Relaxed structures from a DFT study of these cases:
- rutile TiO2 with 1 C for Ti in 8 formula units; stress-free
- anatase TiO2 with 1 C for Ti in 8 formula units; stress-free
- α-PbO2-type TiO2 with 1 C for Ti in 8 formula units; stress-free

They can include metastable forms, forms that only their symmetry keeps from distorting, and reference structures, such as a clean host or a free molecule. Many lattices were held, and may come from another functional. Learned potentials proposed many of the starting structures, and made any amorphous part.

A crystal, started in the rutile structure (Ti7CO16), relaxed in PBEsol with the lattice free:
{"group": "Cm", "cell": {"a": 9.247, "b": 11.667, "c": 6.504, "beta": 133.89}, "sites": [["C", "2a", 0.0102, 0, 0.7326], ["O", "2a", 0.3725, 0.5, 0.1487], ["O", "2a", 0.3838, 0, 0.7989], ["O", "2a", 0.3914, 0, 0.2014], ["O", "2a", 0.3979, 0.5, 0.7852], ["O", "4b", 0.0669, 0.0973, 0.7119], ["O", "4b", 0.0711, 0.3731, 0.6809], ["O", "4b", 0.1723, 0.3645, 0.2789], ["O", "4b", 0.186, 0.1256, 0.297], ["O", "4b", 0.366, 0.2471, 0.7824], ["O", "4b", 0.3766, 0.2512, 0.1863], ["Ti", "2a", 0.3724, 0, 0.4831], ["Ti", "4b", 0.3533, 0.3707, 0.9792], ["Ti", "4b", 0.3576, 0.2513, 0.4792], ["Ti", "4b", 0.4072, 0.1232, 0.0169]]}

A crystal, started in the rutile structure (Ti7CO16), relaxed in r2SCAN+rVV10 with the lattice free:
{"group": "Cm", "cell": {"a": 9.211, "b": 11.708, "c": 6.496, "beta": 134.09}, "sites": [["C", "2a", 0.0089, 0, 0.7309], ["O", "2a", 0.3714, 0.5, 0.1502], ["O", "2a", 0.3822, 0, 0.7969], ["O", "2a", 0.3919, 0, 0.202], ["O", "2a", 0.3966, 0.5, 0.783], ["O", "4b", 0.0664, 0.0967, 0.7113], ["O", "4b", 0.0711, 0.3732, 0.6817], ["O", "4b", 0.1718, 0.3652, 0.2771], ["O", "4b", 0.1832, 0.1256, 0.293], ["O", "4b", 0.3637, 0.2472, 0.7805], ["O", "4b", 0.3773, 0.2512, 0.1878], ["Ti", "2a", 0.381, 0, 0.4902], ["Ti", "4b", 0.3556, 0.251, 0.4774], ["Ti", "4b", 0.3607, 0.371, 0.9886], ["Ti", "4b", 0.4051, 0.123, 0.0137]]}

A crystal, started in the rutile structure (Ti7CO16), relaxed in LDA with the lattice free:
{"group": "Cm", "cell": {"a": 9.136, "b": 11.588, "c": 6.45, "beta": 134.25}, "sites": [["C", "2a", 0.0087, 0, 0.7317], ["O", "2a", 0.372, 0.5, 0.1529], ["O", "2a", 0.3799, 0, 0.7938], ["O", "2a", 0.3903, 0, 0.2001], ["O", "2a", 0.3963, 0.5, 0.7847], ["O", "4b", 0.0663, 0.0975, 0.7116], ["O", "4b", 0.0712, 0.3733, 0.682], ["O", "4b", 0.1725, 0.3657, 0.2767], ["O", "4b", 0.1817, 0.1257, 0.2912], ["O", "4b", 0.3633, 0.2474, 0.7797], ["O", "4b", 0.3778, 0.2504, 0.1888], ["Ti", "2a", 0.3802, 0, 0.4891], ["Ti", "4b", 0.3579, 0.2513, 0.479], ["Ti", "4b", 0.3627, 0.3709, 0.9906], ["Ti", "4b", 0.4038, 0.123, 0.0119]]}

A crystal, started in the columbite structure (1 C, 16 O and 7 Ti atoms), relaxed in PBEsol with the lattice free:
24
Lattice="0.0295 0.0119 4.8859 4.5928 5.4921 0.0406 -4.618 5.5131 -0.0141" pbc="T T T"
O -1.264 7.571 0.059
O -1.322 2.112 0.423
O 3.426 4.74 0.538
O -1.148 4.93 0.486
Ti 2.032 3.636 1.222
Ti -2.443 3.766 1.24
Ti 0.106 6.438 1.202
Ti -0.012 0.949 1.304
O 1.162 2.154 1.897
O -3.64 4.852 2.118
O 0.92 4.914 2.093
O 1.2 7.609 2.087
O -1.328 3.469 2.871
O 3.463 6.129 2.959
O -1.078 6.453 2.997
O -1.287 8.673 2.987
C -1.224 7.563 3.647
Ti -0.106 4.577 3.771
Ti 2.378 7.398 3.756
Ti 0.007 10.263 3.909
O 1.021 6.206 4.531
O 1.099 3.567 4.559
O -3.697 6.098 4.606
O 1.214 8.912 4.574

A crystal, started in the columbite structure (1 C, 16 O and 7 Ti atoms), loosely relaxed in r2SCAN+rVV10 with the lattice free:
24
Lattice="0.0312 0.0084 4.8855 4.5844 5.4864 0.0383 -4.6131 5.5104 -0.0197" pbc="T T T"
O -1.274 7.569 0.049
O -1.321 2.117 0.421
O 3.419 4.743 0.534
O -1.148 4.927 0.482
Ti 2.034 3.63 1.212
Ti -2.437 3.763 1.237
Ti 0.097 6.434 1.201
Ti -0.006 0.958 1.3
O 1.159 2.158 1.913
O -3.627 4.858 2.114
O 0.923 4.913 2.091
O 1.188 7.606 2.088
O -1.323 3.459 2.868
O 3.452 6.115 2.952
O -1.094 6.449 2.992
O -1.278 8.663 2.981
C -1.231 7.556 3.64
Ti -0.098 4.564 3.766
Ti 2.37 7.379 3.751
Ti 0.014 10.252 3.895
O 1.098 3.544 4.55
O 1.017 6.191 4.529
O -3.684 6.093 4.598
O 1.205 8.897 4.573

A crystal, started in the columbite structure (1 C, 16 O and 7 Ti atoms), loosely relaxed in LDA with the lattice free:
24
Lattice="0.0278 0.0091 4.8466 4.5416 5.4364 0.036 -4.5631 5.4543 -0.0157" pbc="T T T"
O -1.258 7.499 0.063
O -1.309 2.099 0.423
O 3.396 4.707 0.532
O -1.131 4.883 0.482
Ti 2.03 3.588 1.221
Ti -2.407 3.713 1.222
Ti 0.086 6.363 1.189
Ti -0.012 0.935 1.287
O 1.158 2.127 1.902
O -3.596 4.799 2.096
O 0.914 4.862 2.075
O 1.179 7.53 2.07
O -1.311 3.429 2.842
O 3.419 6.059 2.926
O -1.073 6.383 2.974
O -1.272 8.59 2.96
C -1.22 7.485 3.618
Ti -0.09 4.524 3.734
Ti 2.337 7.322 3.714
Ti 0.012 10.165 3.858
O 1.097 3.515 4.525
O 1.003 6.136 4.486
O 1.193 8.811 4.523
O -3.635 6.043 4.561
